Relaxed crystal structures

Sc2Zr3C5 (R-3m), relaxed in r2SCAN:
{"group": "R-3m", "cell": {"a": 3.328, "c": 40.625}, "sites": [["Zr", "3a", 0, 0, 0], ["Zr", "6c", 0, 0, 0.2007], ["Sc", "6c", 0, 0, 0.4001], ["C", "6c", 0, 0, 0.1007], ["C", "6c", 0, 0, 0.3008], ["C", "3b", 0, 0, 0.5]]}

Zr27CuC26 (Fm-3m), no spin, relaxed in r2SCAN:
{"group": "Fm-3m", "cell": {"a": 14.2}, "sites": [["Cu", "4a", 0, 0, 0], ["C", "48h", 0, 0.167, 0.167], ["C", "24e", 0.3332, 0, 0], ["C", "32f", 0.3333, 0.3333, 0.3333], ["Zr", "24e", 0.1783, 0, 0], ["Zr", "32f", 0.1666, 0.1666, 0.1666], ["Zr", "4b", 0.5, 0.5, 0.5], ["Zr", "48i", 0.5, 0.1669, 0.1669]]}

Ti5B2C3 (Cmmm), relaxed in r2SCAN:
{"group": "Cmmm", "cell": {"a": 3.041, "b": 21.966, "c": 3.136}, "sites": [["Ti", "2a", 0, 0, 0], ["C", "2c", 0.5, 0, 0.5], ["C", "4i", 0, 0.0991, 0], ["Ti", "4j", 0, 0.4056, 0.5], ["Ti", "4i", 0, 0.1937, 0], ["B", "4j", 0, 0.2713, 0.5]]}

Ti7V2B6C5 (Cmmm), relaxed in r2SCAN:
{"group": "Cmmm", "cell": {"a": 3.024, "b": 40.241, "c": 3.12}, "sites": [["Ti", "2a", 0, 0, 0], ["C", "2c", 0.5, 0, 0.5], ["C", "4i", 0, 0.0539, 0], ["Ti", "4j", 0, 0.4471, 0.5], ["Ti", "4i", 0, 0.1054, 0], ["C", "4j", 0, 0.3925, 0.5], ["V", "4j", 0, 0.3441, 0.5], ["B", "4i", 0, 0.1713, 0], ["B", "4i", 0, 0.3047, 0], ["Ti", "4j", 0, 0.2174, 0.5], ["B", "4i", 0, 0.2611, 0]]}

Ti9B4C7 (R-3m), relaxed in r2SCAN:
{"group": "R-3m", "cell": {"a": 3.053, "c": 71.798}, "sites": [["Ti", "3a", 0, 0, 0], ["Ti", "6c", 0, 0, 0.0458], ["Ti", "6c", 0, 0, 0.2534], ["Ti", "6c", 0, 0, 0.4478], ["Ti", "6c", 0, 0, 0.1493], ["B", "6c", 0, 0, 0.3552], ["B", "6c", 0, 0, 0.3105], ["C", "6c", 0, 0, 0.3956], ["C", "6c", 0, 0, 0.0971], ["C", "6c", 0, 0, 0.2014], ["C", "3b", 0, 0, 0.5]]}

HfTaB2C (R3m), relaxed in r2SCAN:
{"group": "R3m", "cell": {"a": 3.137, "c": 18.305}, "sites": [["Hf", "3a", 0, 0, 0], ["Ta", "3a", 0, 0, 0.1884], ["B", "3a", 0, 0, 0.4266], ["B", "3a", 0, 0, 0.7656], ["C", "3a", 0, 0, 0.591]]}

HfTaB2C (R-3m), relaxed in r2SCAN:
{"group": "R-3m", "cell": {"a": 3.141, "c": 36.343}, "sites": [["Hf", "3a", 0, 0, 0], ["Hf", "3b", 0, 0, 0.5], ["Ta", "6c", 0, 0, 0.0929], ["B", "6c", 0, 0, 0.3812], ["B", "6c", 0, 0, 0.2863], ["C", "6c", 0, 0, 0.2043]]}

Hf18CuB35 (P-6m2), no spin, relaxed in r2SCAN:
{"group": "P-6m2", "cell": {"a": 9.487, "c": 6.96}, "sites": [["Cu", "1a", 0, 0, 0], ["B", "1c", "1/3", "2/3", 0], ["B", "1e", "2/3", "1/3", 0], ["B", "6l", 0.3348, -0.0019, 0], ["B", "3j", 0.1192, 0.8808, 0], ["B", "3j", 0.4449, 0.5551, 0], ["B", "3j", 0.7781, 0.2219, 0], ["B", "1b", 0, 0, 0.5], ["B", "1d", "1/3", "2/3", 0.5], ["B", "1f", "2/3", "1/3", 0.5], ["B", "6m", 0.3337, -0.0006, 0.5], ["B", "3k", 0.1114, 0.8886, 0.5], ["B", "3k", 0.4445, 0.5555, 0.5], ["B", "3k", 0.7775, 0.2225, 0.5], ["Hf", "6n", 0.2228, 0.7772, 0.2503], ["Hf", "6n", 0.5557, 0.4443, 0.2499], ["Hf", "6n", 0.8868, 0.1132, 0.254]]}

TiVB2C (R-3m), relaxed in r2SCAN:
{"group": "R-3m", "cell": {"a": 2.984, "c": 33.685}, "sites": [["Ti", "3a", 0, 0, 0], ["Ti", "3b", 0, 0, 0.5], ["V", "6c", 0, 0, 0.0936], ["B", "6c", 0, 0, 0.3814], ["B", "6c", 0, 0, 0.2859], ["C", "6c", 0, 0, 0.2044]]}

TiVB2C (R-3m), relaxed in LDA:
{"group": "R-3m", "cell": {"a": 2.95, "c": 33.112}, "sites": [["Ti", "3a", 0, 0, 0], ["Ti", "3b", 0, 0, 0.5], ["V", "6c", 0, 0, 0.0936], ["B", "6c", 0, 0, 0.3813], ["B", "6c", 0, 0, 0.2859], ["C", "6c", 0, 0, 0.2045]]}

TiVB2C (R-3m), relaxed in r2SCAN:
{"group": "R-3m", "cell": {"a": 2.996, "c": 66.953}, "sites": [["Ti", "3a", 0, 0, 0], ["Ti", "6c", 0, 0, 0.0484], ["Ti", "3b", 0, 0, 0.5], ["V", "6c", 0, 0, 0.096], ["V", "6c", 0, 0, 0.2035], ["B", "6c", 0, 0, 0.3575], ["B", "6c", 0, 0, 0.3093], ["B", "6c", 0, 0, 0.4053], ["B", "6c", 0, 0, 0.2612], ["C", "6c", 0, 0, 0.4458], ["C", "6c", 0, 0, 0.1478]]}

TiVB2C (R3m), relaxed in r2SCAN:
{"group": "R3m", "cell": {"a": 2.985, "c": 33.732}, "sites": [["Ti", "3a", 0, 0, 0], ["Ti", "3a", 0, 0, 0.9026], ["V", "3a", 0, 0, 0.0938], ["V", "3a", 0, 0, 0.4983], ["B", "3a", 0, 0, 0.3812], ["B", "3a", 0, 0, 0.7135], ["B", "3a", 0, 0, 0.286], ["B", "3a", 0, 0, 0.618], ["C", "3a", 0, 0, 0.7952], ["C", "3a", 0, 0, 0.1986]]}
